Relaxed structures from a DFT study of Mo on Si's site in free-standing monolayer MoSi2N4

They can include metastable forms and reference structures, such as a clean host or a free molecule. Learned potentials proposed many of the starting structures, and made any amorphous part.

A slab (Mo37N144Si71, net moment 2 μB), relaxed in HSE06:
252
Lattice="17.2989 0 0 -8.6494 14.9813 0 0 0 23" pbc="T T F"
N 1.442 0.832 7.979
N 4.323 0.832 7.977
N 7.207 0.833 7.971
N 10.092 0.833 7.971
N 12.975 0.832 7.977
N 15.856 0.832 7.979
N 0 3.33 7.979
N 2.881 3.328 7.98
N 5.764 3.329 7.972
N 8.649 3.329 7.967
N 11.534 3.329 7.972
N 14.417 3.328 7.98
N -1.441 5.825 7.977
N 1.441 5.825 7.977
N 4.323 5.825 7.972
N 7.207 5.826 7.965
N 10.091 5.826 7.965
N 12.975 5.825 7.972
N -2.883 8.322 7.971
N 0 8.322 7.974
N 2.882 8.322 7.971
N 5.766 8.323 7.967
N 8.649 8.324 7.965
N 11.532 8.323 7.967
N -4.326 10.821 7.971
N -1.442 10.82 7.972
N 1.442 10.82 7.972
N 4.325 10.821 7.971
N 7.208 10.822 7.972
N 10.09 10.822 7.972
N -5.767 13.318 7.977
N -2.885 13.318 7.974
N 0 13.317 7.972
N 2.884 13.318 7.974
N 5.767 13.318 7.977
N 8.649 13.319 7.98
Si 0 1.665 8.473
Si 2.883 1.664 8.477
Si 5.766 1.665 8.471
Si 8.649 1.665 8.465
Si 11.533 1.665 8.47
Si 14.415 1.664 8.476
Si -1.442 4.162 8.476
Si 1.441 4.162 8.476
Si 4.324 4.161 8.473
Si 7.207 4.162 8.464
Si 10.091 4.162 8.464
Si 12.975 4.161 8.473
Si -2.883 6.658 8.47
Si 0 6.658 8.475
Si 2.883 6.658 8.47
Si 5.766 6.658 8.464
Si 8.649 6.659 8.461
Si 11.532 6.658 8.464
Si -4.325 9.155 8.465
Si -1.442 9.155 8.469
Si 1.441 9.155 8.469
Si 4.325 9.155 8.465
Si 7.208 9.156 8.464
Si 10.09 9.156 8.464
Si -5.767 11.653 8.471
Si -2.884 11.653 8.469
Si 0 11.652 8.469
Si 2.883 11.653 8.469
Si 5.766 11.653 8.471
Si 8.649 11.653 8.473
Si -7.207 14.149 8.477
Si -4.325 14.15 8.475
Si -1.442 14.15 8.469
Si 1.442 14.15 8.469
Si 4.325 14.15 8.475
Si 7.207 14.149 8.477
N 0 1.665 10.205
N 2.886 1.664 10.213
N 5.765 1.665 10.205
N 8.649 1.665 10.199
N 11.533 1.665 10.205
N 14.412 1.664 10.213
N -1.443 4.165 10.213
N 1.443 4.165 10.213
N 4.322 4.16 10.208
N 7.207 4.163 10.198
N 10.091 4.163 10.198
N 12.976 4.16 10.208
N -2.883 6.658 10.205
N 0 6.656 10.21
N 2.882 6.658 10.205
N 5.767 6.658 10.198
N 8.649 6.659 10.195
N 11.532 6.658 10.198
N -4.325 9.156 10.199
N -1.441 9.155 10.203
N 1.441 9.155 10.203
N 4.324 9.156 10.199
N 7.209 9.155 10.198
N 10.09 9.155 10.198
N -5.767 11.653 10.205
N -2.884 11.653 10.203
N 0 11.652 10.203
N 2.883 11.653 10.203
N 5.767 11.653 10.205
N 8.649 11.655 10.208
N -7.206 14.147 10.213
N -1.442 14.149 10.203
N 1.442 14.149 10.203
N 7.205 14.147 10.213
N -4.327 14.15 10.21
N 4.326 14.15 10.21
Mo 2.883 0 11.448
Mo 5.767 0.001 11.437
Mo 8.649 0.001 11.432
Mo 11.531 0.001 11.437
Mo 14.415 0 11.448
Mo 1.453 2.504 11.437
Mo 4.327 2.497 11.443
Mo 7.209 2.499 11.429
Mo 10.089 2.499 11.429
Mo 12.971 2.497 11.443
Mo 15.846 2.504 11.437
Mo -2.884 4.997 11.443
Mo 0 4.995 11.448
Mo 2.884 4.997 11.443
Mo 5.767 4.995 11.431
Mo 8.649 4.995 11.427
Mo 11.531 4.995 11.431
Mo -1.443 7.492 11.437
Mo 1.442 7.492 11.437
Mo 4.327 7.491 11.429
Mo 7.209 7.49 11.427
Mo 10.09 7.49 11.427
Mo 12.972 7.491 11.429
Mo -2.884 9.988 11.433
Mo 0 9.988 11.434
Mo 2.883 9.988 11.433
Mo 5.767 9.985 11.429
Mo 8.649 9.987 11.431
Mo 11.532 9.985 11.429
Mo -7.206 12.482 11.443
Mo -4.324 12.483 11.437
Mo -1.442 12.485 11.434
Mo 1.441 12.485 11.434
Mo 4.324 12.483 11.437
Mo 7.206 12.482 11.443
Mo 8.649 14.968 11.437
N 0 1.665 12.606
N 2.888 1.663 12.688
N 5.777 1.668 12.664
N 8.649 1.668 12.66
N 11.522 1.668 12.664
N 14.41 1.663 12.688
N -1.442 4.167 12.688
N 1.442 4.167 12.688
N 4.329 4.165 12.668
N 7.21 4.164 12.66
N 10.089 4.164 12.66
N 12.969 4.164 12.668
N -2.891 6.666 12.664
N 0 6.663 12.672
N 2.891 6.666 12.664
N 5.769 6.66 12.66
N 8.649 6.659 12.659
N 11.529 6.66 12.66
N -4.328 9.154 12.66
N -1.443 9.157 12.666
N 1.443 9.157 12.666
N 4.327 9.154 12.66
N 7.208 9.152 12.66
N 10.09 9.152 12.66
N -5.764 11.642 12.664
N 5.763 11.642 12.664
N 8.649 11.647 12.668
N -2.883 11.65 12.666
N 0 11.652 12.665
N 2.882 11.65 12.666
N -7.204 14.146 12.688
N -4.321 14.147 12.672
N -1.44 14.15 12.666
N 1.439 14.15 12.665
N 4.321 14.147 12.672
N 7.203 14.146 12.688
Si 2.942 1.652 14.436
Si 5.794 1.666 14.398
Si 8.649 1.667 14.394
Si 11.504 1.666 14.397
Si 14.357 1.652 14.436
Si -1.459 4.219 14.435
Si 1.459 4.219 14.435
Si 4.331 4.166 14.404
Si 7.211 4.165 14.394
Si 10.087 4.165 14.394
Si 12.967 4.166 14.403
Si -2.898 6.682 14.397
Si 0 6.679 14.409
Si 2.898 6.682 14.398
Si 5.771 6.66 14.394
Si 8.649 6.659 14.393
Si 11.528 6.66 14.394
Si -4.327 9.154 14.394
Si -1.443 9.162 14.401
Si 1.443 9.162 14.401
Si 4.326 9.154 14.394
Si 7.209 9.151 14.394
Si 10.089 9.151 14.394
Si -5.754 11.628 14.398
Si -2.878 11.648 14.401
Si 2.878 11.648 14.401
Si 5.753 11.628 14.398
Si 8.649 11.644 14.404
Si 0 11.652 14.4
Si -7.167 14.105 14.436
Si -4.307 14.139 14.41
Si -1.436 14.147 14.401
Si 1.435 14.147 14.401
Si 4.307 14.139 14.41
Si 7.167 14.105 14.436
Mo 0 1.665 14.468
N 4.384 0.823 14.905
N 7.223 0.83 14.896
N 10.075 0.83 14.896
N 12.914 0.823 14.905
N 2.892 3.335 14.91
N 5.775 3.332 14.894
N 8.649 3.331 14.891
N 11.523 3.332 14.894
N 14.406 3.335 14.91
N 4.331 5.833 14.894
N 7.21 5.828 14.892
N 10.088 5.828 14.892
N 12.967 5.833 14.894
N -1.463 5.883 14.905
N 1.463 5.883 14.905
N -2.889 8.338 14.896
N 0 8.34 14.9
N 2.889 8.338 14.896
N 5.768 8.322 14.891
N 8.649 8.32 14.892
N 11.531 8.322 14.891
N -4.315 10.808 14.896
N -1.439 10.822 14.898
N 1.439 10.822 14.898
N 4.315 10.808 14.896
N 7.205 10.811 14.894
N 10.093 10.811 14.894
N -5.728 13.27 14.905
N -2.868 13.308 14.9
N 0 13.314 14.898
N 2.868 13.308 14.9
N 5.728 13.27 14.905
N 8.649 13.306 14.91
N 1.627 0.725 15.035
N 15.671 0.725 15.035
N 0 3.544 15.035

A slab (Mo37N144Si71, charge +2), relaxed in rev-vdW-DF2:
252
Lattice="17.4158 0 0 -8.7079 15.0825 0 0 0 23" pbc="T T F"
N 1.449 0.839 8.007
N 4.352 0.839 8
N 7.256 0.839 7.996
N 10.16 0.839 7.996
N 13.064 0.839 8.001
N 15.966 0.839 8.008
N 0 3.349 8.007
N 2.902 3.352 7.999
N 5.804 3.352 7.996
N 8.708 3.352 7.992
N 11.612 3.352 7.996
N 14.513 3.351 7.999
N -1.451 5.863 8
N 1.451 5.863 8
N 4.354 5.865 7.996
N 7.256 5.865 7.991
N 10.159 5.865 7.991
N 13.062 5.864 7.996
N -2.903 8.378 7.996
N 0 8.377 7.997
N 2.903 8.378 7.996
N 5.806 8.379 7.992
N 8.708 8.379 7.991
N 11.61 8.379 7.992
N -4.355 10.894 7.996
N -1.452 10.893 7.996
N 1.452 10.893 7.996
N 4.355 10.894 7.996
N 7.257 10.894 7.996
N 10.158 10.894 7.996
N -5.807 13.408 8
N -2.904 13.408 7.997
N 0 13.407 7.996
N 2.904 13.408 7.998
N 5.807 13.408 8.001
N 8.708 13.407 7.999
Si 0 1.676 8.493
Si 2.904 1.677 8.481
Si 5.807 1.677 8.482
Si 8.708 1.677 8.48
Si 11.609 1.677 8.482
Si 14.512 1.677 8.482
Si -1.453 4.19 8.481
Si 1.453 4.19 8.481
Si 4.356 4.191 8.482
Si 7.258 4.191 8.479
Si 10.158 4.191 8.479
Si 13.06 4.191 8.482
Si -2.904 6.704 8.482
Si 0 6.704 8.483
Si 2.904 6.704 8.482
Si 5.807 6.704 8.479
Si 8.708 6.703 8.477
Si 11.609 6.704 8.479
Si -4.355 9.217 8.48
Si -1.452 9.217 8.482
Si 1.452 9.217 8.482
Si 4.355 9.217 8.48
Si 7.257 9.216 8.479
Si 10.159 9.215 8.479
Si -5.806 11.729 8.482
Si -2.903 11.731 8.482
Si 0 11.731 8.483
Si 2.903 11.731 8.483
Si 5.806 11.729 8.482
Si 8.708 11.729 8.482
Si -7.257 14.243 8.481
Si -4.353 14.244 8.483
Si -1.451 14.245 8.482
Si 1.451 14.245 8.483
Si 4.353 14.244 8.484
Si 7.257 14.243 8.481
N 2.901 1.683 10.237
N 5.804 1.678 10.234
N 8.708 1.677 10.23
N 11.612 1.678 10.234
N 14.515 1.682 10.238
N -1.456 4.185 10.237
N 1.456 4.185 10.237
N 4.353 4.189 10.236
N 7.257 4.191 10.229
N 10.159 4.191 10.23
N 13.062 4.189 10.236
N -2.904 6.701 10.234
N 0 6.7 10.236
N 2.904 6.701 10.234
N 5.807 6.703 10.229
N 8.708 6.703 10.228
N 11.609 6.702 10.229
N -4.355 9.216 10.23
N -1.452 9.216 10.233
N 1.452 9.216 10.233
N 4.355 9.216 10.23
N 7.258 9.216 10.229
N 10.158 9.216 10.229
N -5.808 11.731 10.234
N -2.904 11.731 10.233
N 0 11.731 10.233
N 2.904 11.731 10.233
N 5.808 11.731 10.234
N 8.708 11.731 10.236
N -7.263 14.243 10.237
N -4.357 14.246 10.236
N -1.452 14.246 10.233
N 1.453 14.246 10.233
N 4.357 14.246 10.236
N 7.263 14.243 10.238
N 0 1.676 10.253
Mo 2.903 0 11.478
Mo 5.807 0.001 11.479
Mo 8.708 0.001 11.477
Mo 11.609 0.001 11.479
Mo 14.513 0 11.479
Mo 1.463 2.52 11.487
Mo 4.36 2.516 11.484
Mo 7.259 2.517 11.475
Mo 10.157 2.517 11.475
Mo 13.056 2.516 11.484
Mo 15.953 2.52 11.488
Mo 0 5.028 11.478
Mo 2.908 5.032 11.484
Mo 5.809 5.03 11.477
Mo 8.708 5.029 11.474
Mo 11.607 5.029 11.477
Mo 14.508 5.032 11.484
Mo -1.453 7.542 11.479
Mo 1.453 7.542 11.479
Mo 4.358 7.542 11.475
Mo 7.258 7.54 11.474
Mo 10.158 7.54 11.474
Mo 13.058 7.542 11.475
Mo -2.904 10.054 11.476
Mo 0 10.055 11.477
Mo 2.904 10.054 11.476
Mo 5.806 10.051 11.475
Mo 8.708 10.051 11.477
Mo 11.609 10.051 11.475
Mo -4.354 12.567 11.479
Mo -1.451 12.569 11.477
Mo 1.451 12.569 11.477
Mo 4.354 12.567 11.479
Mo 7.256 12.562 11.484
Mo 10.16 12.562 11.484
Mo 8.708 15.069 11.488
N 2.902 1.67 12.73
N 5.814 1.678 12.724
N 8.708 1.678 12.721
N 11.602 1.678 12.724
N 14.514 1.67 12.73
N -1.446 4.192 12.73
N 1.446 4.192 12.729
N 4.36 4.193 12.728
N 7.259 4.192 12.722
N 10.157 4.192 12.722
N 13.056 4.193 12.728
N -2.908 6.71 12.724
N 0 6.701 12.726
N 2.908 6.71 12.724
N 5.808 6.704 12.722
N 8.708 6.703 12.721
N 11.608 6.704 12.722
N -4.356 9.216 12.721
N -1.452 9.217 12.723
N 1.452 9.217 12.723
N 4.356 9.216 12.721
N 7.257 9.214 12.722
N 10.158 9.214 12.722
N -5.803 11.723 12.723
N -2.903 11.73 12.723
N 0 11.731 12.723
N 2.903 11.73 12.723
N 5.803 11.723 12.724
N 8.708 11.724 12.728
N -7.251 14.248 12.73
N -4.356 14.246 12.726
N -1.451 14.246 12.723
N 1.451 14.245 12.723
N 4.356 14.246 12.726
N 7.252 14.248 12.73
N 0 1.676 12.785
Si 3.003 1.695 14.455
Si 5.84 1.679 14.468
Si 8.708 1.678 14.467
Si 11.576 1.679 14.469
Si 14.413 1.695 14.457
Si 4.384 4.207 14.472
Si 7.266 4.195 14.468
Si 10.15 4.195 14.468
Si 13.032 4.207 14.473
Si -1.519 4.267 14.455
Si 1.518 4.267 14.455
Si -2.923 6.732 14.468
Si 0 6.729 14.469
Si 2.923 6.732 14.468
Si 5.815 6.708 14.468
Si 8.708 6.703 14.468
Si 11.601 6.708 14.468
Si -4.356 9.216 14.467
Si -1.452 9.225 14.469
Si 1.452 9.225 14.469
Si 4.356 9.216 14.467
Si 7.257 9.207 14.468
Si 10.159 9.207 14.468
Si -5.791 11.699 14.468
Si -2.896 11.726 14.469
Si 0 11.731 14.469
Si 2.896 11.726 14.47
Si 5.791 11.699 14.469
Si 8.708 11.697 14.472
Si -7.223 14.148 14.455
Si 7.223 14.148 14.456
Si -4.332 14.232 14.469
Si -1.444 14.241 14.47
Si 1.444 14.241 14.47
Si 4.331 14.232 14.47
Mo 0 1.676 14.632
N 1.583 0.761 15.007
N 4.397 0.831 14.971
N 7.269 0.834 14.965
N 10.146 0.834 14.965
N 13.018 0.831 14.972
N 15.832 0.762 15.009
N 2.916 3.36 14.969
N 5.817 3.353 14.965
N 8.708 3.352 14.962
N 11.599 3.353 14.966
N 14.499 3.359 14.97
N 0 3.505 15.007
N -1.467 5.906 14.971
N 1.467 5.907 14.971
N 4.361 5.874 14.965
N 7.259 5.867 14.962
N 10.157 5.867 14.962
N 13.055 5.874 14.965
N -2.905 8.392 14.965
N 0 8.391 14.964
N 2.905 8.392 14.965
N 5.805 8.379 14.962
N 8.708 8.376 14.962
N 11.61 8.379 14.962
N -4.344 10.884 14.965
N -1.449 10.894 14.963
N 1.448 10.894 14.963
N 4.344 10.884 14.965
N 7.252 10.883 14.965
N 10.164 10.883 14.965
N -5.778 13.373 14.971
N -2.892 13.401 14.964
N 0 13.403 14.963
N 2.892 13.401 14.965
N 5.778 13.372 14.971
N 8.708 13.391 14.969

A slab (Mo37N144Si71, charge +1, net moment 1 μB), relaxed in rev-vdW-DF2:
252
Lattice="17.4158 0 0 -8.7079 15.0825 0 0 0 23" pbc="T T F"
N 7.256 5.865 7.949
N 10.159 5.865 7.949
N 8.708 8.38 7.949
N 1.45 0.84 7.968
N 4.352 0.839 7.961
N 7.255 0.839 7.956
N 10.16 0.839 7.956
N 13.063 0.839 7.961
N 15.965 0.84 7.967
N 0 3.351 7.965
N 2.902 3.351 7.96
N 5.804 3.352 7.956
N 8.708 3.352 7.952
N 11.611 3.352 7.956
N 14.513 3.351 7.96
N -1.451 5.865 7.957
N 1.451 5.864 7.957
N 4.354 5.864 7.955
N 13.062 5.864 7.955
N -2.903 8.379 7.953
N 0 8.379 7.955
N 2.903 8.379 7.953
N 5.806 8.38 7.951
N 11.61 8.38 7.951
N -4.355 10.895 7.955
N -1.452 10.894 7.955
N 1.452 10.894 7.955
N 4.355 10.895 7.955
N 7.257 10.895 7.956
N 10.158 10.895 7.956
N -5.807 13.409 7.963
N -2.905 13.408 7.958
N 0 13.408 7.956
N 2.904 13.408 7.958
N 5.807 13.409 7.962
N 8.708 13.409 7.963
Si 8.708 1.677 8.447
Si 7.257 4.19 8.445
Si 10.159 4.19 8.445
Si -2.904 6.704 8.447
Si 0 6.704 8.449
Si 2.904 6.704 8.447
Si 5.806 6.704 8.444
Si 8.708 6.704 8.443
Si 11.609 6.704 8.445
Si -4.355 9.218 8.446
Si -1.452 9.218 8.448
Si 1.452 9.218 8.448
Si 4.355 9.218 8.445
Si 7.257 9.217 8.445
Si 10.159 9.217 8.445
Si -2.903 11.732 8.45
Si 0 11.732 8.449
Si 2.903 11.732 8.449
Si 5.806 11.731 8.45
Si 1.451 14.245 8.45
Si 0 1.677 8.46
Si 2.904 1.677 8.454
Si 5.806 1.677 8.451
Si 11.61 1.677 8.451
Si 14.512 1.677 8.454
Si -1.453 4.191 8.45
Si 1.452 4.191 8.45
Si 4.355 4.19 8.45
Si 13.061 4.19 8.45
Si -5.806 11.731 8.45
Si 8.708 11.731 8.451
Si -7.257 14.245 8.455
Si -4.354 14.245 8.454
Si -1.452 14.245 8.45
Si 4.354 14.245 8.454
Si 7.257 14.245 8.455
N 0 1.677 10.211
N 2.904 1.677 10.205
N 5.804 1.677 10.198
N 8.708 1.677 10.194
N 11.612 1.677 10.198
N 14.511 1.677 10.204
N -1.455 4.19 10.2
N 1.455 4.19 10.2
N 4.354 4.188 10.199
N 7.257 4.191 10.192
N 10.159 4.191 10.192
N 13.062 4.188 10.199
N -2.904 6.703 10.195
N 0 6.702 10.197
N 2.904 6.703 10.195
N 5.807 6.703 10.191
N 8.708 6.703 10.19
N 11.609 6.703 10.191
N -4.355 9.217 10.192
N -1.452 9.217 10.195
N 1.451 9.217 10.195
N 4.355 9.217 10.192
N 7.258 9.217 10.191
N 10.158 9.217 10.191
N -5.807 11.732 10.198
N -2.904 11.732 10.196
N 0 11.731 10.196
N 2.904 11.732 10.196
N 5.807 11.732 10.197
N 8.708 11.734 10.2
N -7.261 14.246 10.206
N -4.357 14.247 10.202
N -1.452 14.245 10.197
N 1.452 14.245 10.197
N 4.356 14.247 10.202
N 7.261 14.246 10.206
Mo 5.807 0.001 11.444
Mo 8.708 0.001 11.441
Mo 11.609 0.001 11.444
Mo 1.465 2.52 11.448
Mo 7.259 2.516 11.438
Mo 10.157 2.516 11.438
Mo 13.057 2.514 11.45
Mo 15.95 2.52 11.448
Mo 0 5.03 11.442
Mo 2.908 5.033 11.444
Mo 5.808 5.029 11.439
Mo 8.708 5.029 11.437
Mo 11.608 5.029 11.439
Mo 14.508 5.033 11.444
Mo -1.453 7.543 11.441
Mo 1.453 7.543 11.441
Mo 4.358 7.543 11.436
Mo 7.258 7.541 11.436
Mo 10.158 7.541 11.436
Mo 13.058 7.543 11.436
Mo -2.904 10.055 11.439
Mo 0 10.055 11.44
Mo 2.904 10.055 11.439
Mo 5.807 10.052 11.437
Mo 8.708 10.053 11.439
Mo 11.609 10.052 11.437
Mo -7.256 12.566 11.448
Mo -4.354 12.568 11.443
Mo -1.451 12.569 11.441
Mo 1.451 12.569 11.441
Mo 4.354 12.568 11.443
Mo 7.256 12.565 11.448
Mo 2.904 0.001 11.451
Mo 14.512 0 11.451
Mo 4.358 2.514 11.45
Mo 8.708 15.075 11.456
N -0.001 1.7 12.697
N 2.906 1.671 12.709
N 5.814 1.678 12.687
N 8.708 1.678 12.684
N 11.601 1.678 12.687
N 14.509 1.671 12.709
N -1.452 4.196 12.691
N 1.453 4.196 12.69
N 4.359 4.193 12.69
N 7.259 4.192 12.684
N 10.157 4.192 12.684
N 13.057 4.193 12.69
N -2.909 6.711 12.685
N 0 6.704 12.688
N 2.909 6.711 12.685
N 5.808 6.704 12.683
N 8.708 6.704 12.682
N 11.607 6.705 12.683
N -4.357 9.216 12.682
N -1.453 9.217 12.686
N 1.453 9.217 12.686
N 4.357 9.216 12.682
N 7.257 9.214 12.683
N 10.158 9.214 12.683
N -5.803 11.722 12.686
N -2.903 11.729 12.687
N 0 11.73 12.686
N 2.903 11.729 12.687
N 5.803 11.722 12.686
N 8.708 11.725 12.69
N -7.251 14.244 12.7
N -4.352 14.244 12.693
N -1.45 14.245 12.688
N 1.45 14.245 12.688
N 4.352 14.244 12.693
N 7.251 14.243 12.699
Si 5.835 1.677 14.431
Si 8.708 1.677 14.428
Si 11.581 1.677 14.431
Si 4.374 4.199 14.434
Si 7.263 4.194 14.429
Si 10.153 4.194 14.429
Si 13.042 4.199 14.434
Si -1.508 4.26 14.424
Si 1.509 4.26 14.423
Si -2.921 6.73 14.428
Si 0 6.726 14.432
Si 2.922 6.73 14.428
Si 5.813 6.706 14.428
Si 8.708 6.703 14.427
Si 11.603 6.706 14.428
Si -4.356 9.216 14.427
Si -1.452 9.224 14.431
Si 1.452 9.224 14.431
Si 4.356 9.216 14.427
Si 7.258 9.21 14.428
Si 10.158 9.21 14.428
Si -5.792 11.703 14.43
Si -2.897 11.726 14.432
Si 0 11.73 14.432
Si 2.897 11.726 14.432
Si 5.792 11.703 14.429
Si 8.708 11.711 14.434
Si -7.217 14.178 14.438
Si -4.333 14.232 14.438
Si -1.444 14.241 14.433
Si 1.444 14.241 14.433
Si 4.333 14.232 14.437
Si 7.218 14.176 14.436
Si 2.975 1.672 14.454
Si 14.44 1.673 14.453
Mo 0 1.675 14.563
N 4.405 0.828 14.94
N 7.27 0.834 14.931
N 10.146 0.834 14.931
N 13.011 0.828 14.94
N 2.914 3.357 14.939
N 5.816 3.353 14.93
N 8.708 3.352 14.926
N 11.6 3.353 14.93
N 14.502 3.358 14.939
N -1.47 5.911 14.934
N 1.47 5.911 14.933
N 4.361 5.872 14.928
N 7.259 5.867 14.926
N 10.157 5.867 14.926
N 13.055 5.872 14.928
N -2.907 8.392 14.929
N 0 8.391 14.93
N 2.907 8.392 14.929
N 5.806 8.379 14.925
N 8.708 8.376 14.926
N 11.61 8.379 14.925
N -4.345 10.882 14.929
N -1.448 10.893 14.93
N 1.449 10.893 14.929
N 4.345 10.882 14.929
N 7.254 10.884 14.928
N 10.162 10.884 14.928
N -5.773 13.366 14.936
N -2.89 13.398 14.932
N 0 13.403 14.93
N 2.89 13.398 14.932
N 5.773 13.366 14.936
N 8.708 13.396 14.934
N 15.806 0.739 15.044
N 0.001 3.523 14.952
N 1.61 0.739 15.051
